Relaxed point defects in ZnPd3 (Pm-3m)

Each is one defect in a periodic cell, named by the atoms that it adds and removes. Nearby atoms may have rearranged, and its site needn't be the most stable one. Unless it was free, the lattice is the bulk crystal's, which may come from another functional.

One interstitial C atom (CPd48Zn16), relaxed in r2SCAN with the lattice free:
65
Lattice="-7.7738 -7.7738 0 0 7.7738 -7.7738 0 -7.7738 -7.7738" pbc="T T T"
C -5.828 -5.83 -13.607
Pd -1.941 -1.943 -11.663
Pd -5.828 -5.83 -11.612
Zn -3.849 -3.851 -11.628
Zn -0.033 -0.036 -11.628
Pd -7.772 -9.717 -9.72
Pd -5.828 -7.778 -9.713
Pd -3.881 -5.83 -9.713
Pd -5.828 -3.883 -9.713
Pd -1.941 -3.887 -9.72
Pd -3.884 -1.943 -9.72
Pd -1.941 0 -9.72
Pd -0.001 1.943 -9.713
Pd -5.828 -9.71 -7.78
Zn -7.772 -7.774 -7.777
Zn -3.884 -7.774 -7.777
Pd -5.828 -5.83 -7.774
Pd -1.949 -5.83 -7.78
Zn -7.772 -3.886 -7.777
Zn -3.884 -3.886 -7.777
Zn -0.033 -3.851 -7.812
Pd -5.828 -1.951 -7.78
Pd -1.941 -1.943 -7.777
Zn -3.849 -0.036 -7.812
Pd -1.933 1.943 -7.78
Pd -5.828 -11.609 -5.833
Pd -3.881 -9.71 -5.833
Pd -5.828 -7.771 -5.833
Pd -1.949 -7.778 -5.833
Pd -7.769 -5.83 -5.833
Pd -3.887 -5.83 -5.833
Pd -0.049 -5.83 -5.833
Pd -5.828 -3.89 -5.833
Pd -1.949 -3.883 -5.833
Pd -3.881 -1.951 -5.833
Pd -0.001 -1.936 -5.833
Pd -5.828 -0.052 -5.833
Pd -1.933 -0.004 -5.833
Pd -3.833 1.943 -5.833
Pd -1.933 3.891 -5.833
Pd -0.001 5.823 -5.833
Pd -5.828 -9.71 -3.886
Zn -7.772 -7.774 -3.889
Zn -3.884 -7.774 -3.889
Pd -5.828 -5.83 -3.892
Pd -1.949 -5.83 -3.886
Zn -7.772 -3.886 -3.889
Zn -3.884 -3.886 -3.889
Zn -0.033 -3.851 -3.854
Pd -5.828 -1.951 -3.886
Pd -1.941 -1.943 -3.89
Zn -3.849 -0.036 -3.854
Pd -1.933 1.943 -3.886
Pd -5.828 -7.778 -1.954
Pd -3.881 -5.83 -1.954
Pd -5.828 -3.883 -1.954
Pd -0.001 1.943 -1.954
Pd -7.772 -9.717 -1.946
Pd -1.941 -3.887 -1.946
Pd -3.884 -1.943 -1.946
Pd -1.941 0 -1.946
Pd -5.828 -5.83 -0.055
Zn -3.849 -3.851 -0.039
Pd -1.941 -1.943 -0.003
Zn -0.033 -0.036 -0.039
